Relaxed structures: P21 HfZrO4(001) [ferroelectric hafnia (100)] on Pnma LaBO3(101)

2 cells of HfZrO4(001) on 1 of LaBO3(101), with [010] along [010]; the film is strained by +0.9% and +0.0% in the plane and +0.0% along its normal. The learned potential PET-MAD placed the film on the substrate, for up to three pairs of terminations. DFT then relaxed up to 6 Å on each side of the interface, with the rest of the substrate held and the rest of the film rigid, and the same atoms of each slab alone.

The interface (16 B, 16 Hf, 16 La, 112 O and 16 Zr atoms), relaxed in r2SCAN+rVV10:
176
Lattice="5.1083 0 0 0 10.0764 0 0 0 53.76" pbc="T T F"
O 2.606 9.908 7.038
O 5.049 9.9 7.033
B 3.83 0.333 7.377
La 1.274 1.937 7.502
O 0.097 4.09 7.839
O 2.449 4.072 7.865
O 3.836 1.513 8.13
B 1.275 4.732 8.097
La 1.276 8.255 8.151
O 3.832 7.54 8.705
O 1.282 5.943 8.77
La 3.829 5.213 9.528
B 3.832 8.566 9.606
O 1.279 1.774 9.789
O 2.65 9.143 10.015
O 5.015 9.141 10.013
B 1.279 2.987 10.462
La 3.833 1.369 10.552
O 0.093 3.537 10.855
O 2.465 3.531 10.868
O 2.644 6.494 11.684
O 5.018 6.494 11.683
La 1.278 8.622 12.04
B 3.831 7.037 12.112
O 0.091 0.855 12.527
O 2.463 0.855 12.527
La 1.277 4.754 12.826
O 3.831 8.205 12.831
B 1.277 1.437 12.909
O 3.831 4.145 13.52
O 1.277 2.506 13.767
B 3.831 5.214 14.378
La 3.831 1.897 14.461
O 1.277 8.523 14.457
O 2.645 5.797 14.761
O 5.018 5.797 14.761
B 1.277 9.69 15.175
La 3.831 8.074 15.264
O 0.091 0.17 15.596
O 2.463 0.17 15.596
O 2.645 3.136 16.437
O 5.018 3.136 16.437
La 1.277 5.308 16.769
B 3.831 3.692 16.857
O 0.091 7.585 17.272
O 2.463 7.585 17.272
La 1.277 1.408 17.572
O 3.831 4.859 17.576
B 1.277 8.168 17.654
O 3.831 0.799 18.266
O 1.277 9.237 18.512
B 3.831 1.868 19.123
O 1.277 5.177 19.202
La 3.831 8.628 19.206
O 2.645 2.451 19.506
O 5.018 2.451 19.506
B 1.273 6.337 19.916
La 3.8 4.727 20.021
O 2.459 6.903 20.306
O 0.085 6.867 20.362
O 5.057 9.912 21.024
O 2.683 9.88 21.202
B 3.894 0.373 21.501
La 1.304 2.02 21.574
O 2.291 4.341 22.029
O 3.921 1.567 22.192
O 5.027 4.235 22.179
La 1.26 8.117 22.276
B 1.101 4.829 22.533
O 3.679 7.373 22.983
O 1.126 5.856 23.448
B 3.743 8.564 23.674
O 4.933 9.23 23.736
La 3.568 5.332 24.01
O 1.603 2.248 24.15
O 2.612 9.152 24.152
La 3.872 1.082 24.546
B 1.546 2.673 25.503
O 2.158 4.034 25.801
O 0.192 2.433 26.117
O 4.705 4.971 26.129
O 2.594 6.867 26.278
O 2.43 1.81 26.433
O 4.648 9.744 26.395
Hf 1.204 5.666 27.122
Hf 3.737 3.497 27.197
Hf 3.607 8.262 27.35
Hf 0.796 0.808 27.521
O 0.18 7.228 27.883
O 2.146 9.447 28.148
O 4.524 2.039 28.483
O 2.332 4.496 28.453
O 4.875 4.578 28.681
O 4.764 9.55 28.891
O 2.004 1.766 29.109
O 2.735 7.159 29.07
Zr 0.99 8.245 29.73
Zr 0.851 3.235 29.832
Zr 3.517 0.679 30.047
Zr 3.503 5.588 30.056
O 0.21 6.574 30.587
O 0.034 1.653 30.831
O 2.221 9.3 31.035
O 2.201 4.22 31.108
O 4.731 4.272 31.367
O 4.774 9.267 31.395
O 2.733 1.576 31.846
O 2.733 6.614 31.846
Hf 0.916 0.567 32.377
Hf 0.916 5.605 32.377
Hf 3.465 3.265 32.713
Hf 3.465 8.303 32.713
O 0.17 2.244 33.242
O 0.17 7.282 33.242
O 2.183 4.622 33.752
O 2.183 9.66 33.752
O 4.736 4.614 33.938
O 4.736 9.652 33.938
O 2.738 2.261 34.456
O 2.738 7.299 34.456
Zr 0.902 3.253 35.003
Zr 0.902 8.291 35.003
Zr 3.458 0.57 35.331
Zr 3.458 5.608 35.331
O 0.205 1.543 35.868
O 0.205 6.581 35.868
O 2.194 4.239 36.395
O 2.194 9.277 36.395
O 4.748 4.233 36.585
O 4.748 9.271 36.585
O 2.733 1.577 37.09
O 2.733 6.615 37.09
Hf 0.916 0.568 37.621
Hf 0.916 5.606 37.621
Hf 3.465 3.266 37.957
Hf 3.465 8.305 37.957
O 0.17 2.245 38.487
O 0.17 7.284 38.487
O 2.183 4.623 38.996
O 2.183 9.661 38.996
O 4.736 4.615 39.183
O 4.736 9.653 39.183
O 2.738 2.262 39.7
O 2.738 7.301 39.7
Zr 0.902 3.254 40.248
Zr 0.902 8.292 40.248
Zr 3.458 0.571 40.575
Zr 3.458 5.609 40.575
O 0.205 1.544 41.113
O 0.205 6.582 41.113
O 2.204 4.249 41.581
O 2.204 9.287 41.581
O 4.753 4.244 41.914
O 4.753 9.282 41.914
O 2.678 1.609 42.311
O 2.678 6.647 42.311
Hf 0.946 0.573 42.889
Hf 0.946 5.611 42.889
Hf 3.477 3.226 43.207
Hf 3.477 8.264 43.207
O 0.031 2.111 43.812
O 0.031 7.149 43.812
O 2.203 4.553 44.129
O 2.203 9.591 44.129
O 4.744 4.506 44.665
O 4.744 9.544 44.665
O 2.541 2.14 44.928
O 2.541 7.178 44.928
Zr 0.971 3.207 45.627
Zr 0.971 8.245 45.627
Zr 3.468 0.609 45.775
Zr 3.468 5.647 45.775
O 4.886 1.884 46.553
O 4.886 6.922 46.553
O 2.179 4.466 46.727
O 2.179 9.504 46.727

The strained slab of P21 HfZrO4(001) [ferroelectric hafnia (100)] alone (16 Hf, 64 O and 16 Zr atoms), relaxed in r2SCAN+rVV10:
96
Lattice="5.1083 0 0 0 10.0764 0 0 0 33.6" pbc="T T F"
O 4.705 4.451 6.561
O 4.705 9.489 6.561
O 2.308 1.895 6.767
O 2.308 6.934 6.767
Hf 0.888 0.604 7.48
Hf 0.888 5.642 7.48
Hf 3.517 3.209 7.666
Hf 3.518 8.247 7.666
O 5.064 2.1 8.347
O 5.064 7.138 8.347
O 2.18 4.543 8.578
O 2.18 9.581 8.578
O 4.751 4.533 9.133
O 4.751 9.571 9.133
O 2.635 2.187 9.48
O 2.634 7.225 9.479
Zr 0.923 3.236 10.082
Zr 0.923 8.274 10.082
Zr 3.505 0.598 10.369
Zr 3.505 5.636 10.369
O 0.169 1.579 10.963
O 0.169 6.618 10.963
O 2.21 4.275 11.384
O 2.21 9.313 11.384
O 4.771 4.249 11.704
O 4.771 9.287 11.704
O 2.747 1.587 12.163
O 2.747 6.626 12.163
Hf 0.931 0.578 12.694
Hf 0.931 5.617 12.694
Hf 3.48 3.277 13.03
Hf 3.48 8.315 13.03
O 0.184 2.256 13.559
O 0.184 7.294 13.559
O 2.197 4.633 14.068
O 2.197 9.672 14.068
O 4.751 4.625 14.255
O 4.751 9.664 14.255
O 2.753 2.272 14.773
O 2.753 7.311 14.773
Zr 0.917 3.264 15.32
Zr 0.917 8.303 15.32
Zr 3.473 0.581 15.648
Zr 3.473 5.619 15.648
O 0.219 1.554 16.185
O 0.219 6.592 16.185
O 2.209 4.25 16.712
O 2.209 9.288 16.712
O 4.762 4.244 16.902
O 4.762 9.283 16.902
O 2.747 1.589 17.407
O 2.747 6.627 17.407
Hf 0.931 0.579 17.938
Hf 0.931 5.618 17.938
Hf 3.48 3.278 18.274
Hf 3.48 8.316 18.274
O 0.184 2.257 18.804
O 0.184 7.295 18.804
O 2.197 4.635 19.313
O 2.197 9.673 19.313
O 4.751 4.627 19.5
O 4.751 9.665 19.5
O 2.753 2.274 20.017
O 2.753 7.312 20.017
Zr 0.917 3.265 20.565
Zr 0.917 8.304 20.565
Zr 3.473 0.582 20.892
Zr 3.473 5.62 20.892
O 0.219 1.555 21.43
O 0.219 6.593 21.43
O 2.219 4.26 21.898
O 2.219 9.299 21.898
O 4.767 4.255 22.231
O 4.767 9.294 22.231
O 2.692 1.62 22.628
O 2.692 6.659 22.628
Hf 0.96 0.585 23.206
Hf 0.96 5.623 23.206
Hf 3.491 3.238 23.524
Hf 3.491 8.276 23.524
O 0.045 2.122 24.129
O 0.045 7.16 24.129
O 2.218 4.564 24.446
O 2.218 9.603 24.446
O 4.759 4.518 24.982
O 4.759 9.556 24.982
O 2.555 2.151 25.245
O 2.555 7.189 25.245
Zr 0.986 3.218 25.944
Zr 0.986 8.256 25.944
Zr 3.483 0.621 26.092
Zr 3.483 5.659 26.092
O 4.901 1.895 26.87
O 4.901 6.933 26.87
O 2.193 4.477 27.044
O 2.193 9.515 27.044

The interface (16 B, 16 Hf, 16 La, 112 O and 16 Zr atoms), relaxed in r2SCAN+rVV10:
176
Lattice="5.1083 0 0 0 10.0764 0 0 0 53.76" pbc="T T F"
O 2.606 9.908 7.039
O 5.049 9.9 7.034
B 3.83 0.333 7.378
La 1.274 1.937 7.503
O 0.097 4.09 7.84
O 2.449 4.072 7.866
O 3.836 1.513 8.131
B 1.275 4.732 8.099
La 1.276 8.255 8.152
O 3.832 7.54 8.707
O 1.282 5.943 8.771
La 3.829 5.213 9.529
B 3.832 8.566 9.607
O 1.279 1.774 9.79
O 2.65 9.143 10.016
O 5.015 9.141 10.015
B 1.279 2.987 10.463
La 3.833 1.369 10.553
O 0.093 3.537 10.856
O 2.465 3.531 10.869
O 2.644 6.494 11.685
O 5.018 6.494 11.684
La 1.278 8.622 12.042
B 3.831 7.037 12.113
O 0.091 0.855 12.528
O 2.463 0.855 12.528
La 1.277 4.754 12.827
O 3.831 8.205 12.832
B 1.277 1.437 12.91
O 3.831 4.145 13.522
O 1.277 2.506 13.768
B 3.831 5.214 14.379
La 3.831 1.897 14.462
O 1.277 8.523 14.458
O 2.645 5.797 14.762
O 5.018 5.797 14.762
B 1.277 9.69 15.176
La 3.831 8.074 15.265
O 0.091 0.17 15.597
O 2.463 0.17 15.597
O 2.645 3.136 16.438
O 5.018 3.136 16.438
La 1.277 5.308 16.77
B 3.831 3.692 16.859
O 0.091 7.585 17.273
O 2.463 7.585 17.273
La 1.277 1.408 17.573
O 3.831 4.859 17.577
B 1.277 8.168 17.656
O 3.831 0.799 18.267
O 1.277 9.237 18.513
B 3.831 1.868 19.125
O 1.277 5.177 19.203
La 3.831 8.628 19.208
O 2.645 2.451 19.507
O 5.018 2.451 19.507
B 1.273 6.336 19.918
La 3.801 4.727 20.024
O 2.46 6.903 20.308
O 0.086 6.867 20.365
O 5.058 9.91 21.024
O 2.683 9.876 21.206
B 3.894 0.372 21.499
La 1.304 2.021 21.573
O 2.29 4.342 22.033
O 3.92 1.569 22.183
O 5.026 4.233 22.183
La 1.261 8.116 22.28
B 1.098 4.829 22.536
O 3.675 7.375 22.991
O 1.123 5.858 23.448
B 3.743 8.566 23.681
O 4.933 9.233 23.738
La 3.562 5.332 24.019
O 1.6 2.237 24.141
O 2.614 9.154 24.168
La 3.878 1.094 24.534
B 1.548 2.664 25.496
O 2.159 4.021 25.787
O 0.194 2.437 26.105
O 4.703 4.985 26.154
O 2.583 6.856 26.246
O 2.434 1.792 26.421
O 4.641 9.751 26.388
Zr 3.728 3.492 27.206
Zr 1.206 5.685 27.161
Zr 3.584 8.27 27.328
Zr 0.794 0.806 27.528
O 0.149 7.249 27.9
O 2.118 9.421 28.173
O 4.533 2.041 28.503
O 2.307 4.452 28.483
O 4.853 4.589 28.723
O 4.73 9.543 28.91
O 2.639 7.08 29.044
O 2.013 1.76 29.142
Hf 0.966 8.237 29.721
Hf 0.834 3.23 29.839
Hf 3.508 0.672 30.064
Hf 3.485 5.567 30.066
O 0.146 6.606 30.597
O 0.008 1.673 30.846
O 2.208 9.281 31.002
O 2.18 4.202 31.098
O 4.717 4.271 31.357
O 4.756 9.275 31.395
O 2.735 1.546 31.842
O 2.735 6.584 31.842
Zr 0.899 0.554 32.39
Zr 0.899 5.592 32.39
Zr 3.456 3.237 32.717
Zr 3.456 8.276 32.717
O 0.202 2.264 33.255
O 0.202 7.302 33.255
O 2.191 4.606 33.782
O 2.191 9.645 33.782
O 4.745 4.612 33.972
O 4.745 9.65 33.972
O 2.73 2.23 34.477
O 2.73 7.268 34.477
Hf 0.913 3.239 35.008
Hf 0.913 8.277 35.008
Hf 3.462 0.541 35.344
Hf 3.462 5.579 35.344
O 0.167 1.562 35.873
O 0.167 6.6 35.873
O 2.18 4.222 36.382
O 2.18 9.26 36.382
O 4.733 4.23 36.569
O 4.733 9.268 36.569
O 2.735 1.545 37.087
O 2.735 6.583 37.087
Zr 0.899 0.553 37.634
Zr 0.899 5.591 37.634
Zr 3.456 3.236 37.962
Zr 3.456 8.275 37.962
O 0.202 2.263 38.499
O 0.202 7.301 38.499
O 2.191 4.605 39.026
O 2.191 9.643 39.026
O 4.745 4.611 39.216
O 4.745 9.649 39.216
O 2.73 2.229 39.721
O 2.73 7.267 39.721
Hf 0.913 3.238 40.252
Hf 0.913 8.276 40.252
Hf 3.462 0.54 40.588
Hf 3.462 5.578 40.588
O 0.167 1.561 41.118
O 0.167 6.599 41.118
O 2.196 4.22 41.578
O 2.196 9.258 41.578
O 4.743 4.243 41.899
O 4.743 9.281 41.899
O 2.689 1.555 42.317
O 2.689 6.593 42.317
Zr 0.926 0.568 42.913
Zr 0.926 5.606 42.913
Zr 3.454 3.206 43.199
Zr 3.454 8.244 43.199
O 0.038 2.139 43.817
O 0.038 7.177 43.817
O 2.167 4.496 44.147
O 2.167 9.534 44.147
O 4.713 4.506 44.707
O 4.713 9.544 44.707
O 2.486 2.067 44.939
O 2.486 7.106 44.939
Hf 0.942 3.176 45.62
Hf 0.942 8.215 45.62
Hf 3.43 0.577 45.807
Hf 3.43 5.615 45.807
O 4.835 1.866 46.538
O 4.835 6.904 46.538
O 2.134 4.419 46.726
O 2.134 9.457 46.726

The strained slab of P21 HfZrO4(001) [ferroelectric hafnia (100)] alone (16 Hf, 64 O and 16 Zr atoms), relaxed in r2SCAN+rVV10:
96
Lattice="5.1083 0 0 0 10.0764 0 0 0 33.6" pbc="T T F"
O 4.724 4.471 6.561
O 4.724 9.51 6.561
O 2.334 1.887 6.744
O 2.335 6.924 6.744
Zr 0.905 0.613 7.505
Zr 0.905 5.65 7.505
Zr 3.523 3.212 7.657
Zr 3.523 8.25 7.657
O 5.091 2.141 8.36
O 5.092 7.18 8.359
O 2.181 4.51 8.615
O 2.18 9.548 8.613
O 4.751 4.553 9.155
O 4.751 9.591 9.155
O 2.589 2.123 9.476
O 2.591 7.161 9.476
Hf 0.918 3.227 10.075
Hf 0.918 8.265 10.075
Hf 3.496 0.579 10.392
Hf 3.496 5.617 10.392
O 0.124 1.605 10.972
O 0.124 6.643 10.972
O 2.193 4.252 11.368
O 2.193 9.291 11.368
O 4.756 4.249 11.7
O 4.756 9.287 11.7
O 2.748 1.556 12.16
O 2.748 6.595 12.16
Zr 0.912 0.565 12.707
Zr 0.912 5.603 12.707
Zr 3.468 3.248 13.035
Zr 3.468 8.286 13.035
O 0.215 2.275 13.573
O 0.215 7.313 13.573
O 2.204 4.617 14.099
O 2.204 9.655 14.099
O 4.758 4.623 14.289
O 4.758 9.661 14.289
O 2.743 2.24 14.794
O 2.743 7.279 14.794
Hf 0.926 3.249 15.326
Hf 0.926 8.288 15.326
Hf 3.475 0.551 15.661
Hf 3.475 5.589 15.661
O 0.18 1.572 16.191
O 0.18 6.61 16.191
O 2.193 4.232 16.7
O 2.193 9.271 16.7
O 4.746 4.24 16.887
O 4.746 9.279 16.887
O 2.748 1.555 17.405
O 2.748 6.593 17.405
Zr 0.912 0.564 17.952
Zr 0.912 5.602 17.952
Zr 3.468 3.247 18.279
Zr 3.468 8.285 18.279
O 0.215 2.274 18.817
O 0.215 7.312 18.817
O 2.204 4.616 19.344
O 2.204 9.654 19.344
O 4.758 4.622 19.534
O 4.758 9.66 19.534
O 2.743 2.239 20.039
O 2.743 7.277 20.039
Hf 0.926 3.248 20.57
Hf 0.926 8.287 20.57
Hf 3.475 0.55 20.906
Hf 3.475 5.588 20.906
O 0.18 1.571 21.436
O 0.18 6.609 21.436
O 2.209 4.231 21.896
O 2.209 9.269 21.896
O 4.756 4.253 22.217
O 4.756 9.292 22.217
O 2.702 1.565 22.634
O 2.702 6.604 22.634
Zr 0.939 0.578 23.231
Zr 0.939 5.616 23.231
Zr 3.467 3.217 23.517
Zr 3.467 8.255 23.517
O 0.051 2.149 24.135
O 0.051 7.187 24.135
O 2.179 4.506 24.465
O 2.179 9.544 24.465
O 4.726 4.517 25.025
O 4.726 9.555 25.025
O 2.499 2.078 25.257
O 2.499 7.116 25.257
Hf 0.955 3.187 25.938
Hf 0.955 8.225 25.938
Hf 3.443 0.588 26.125
Hf 3.443 5.626 26.125
O 4.848 1.877 26.856
O 4.848 6.915 26.856
O 2.147 4.429 27.044
O 2.147 9.467 27.044
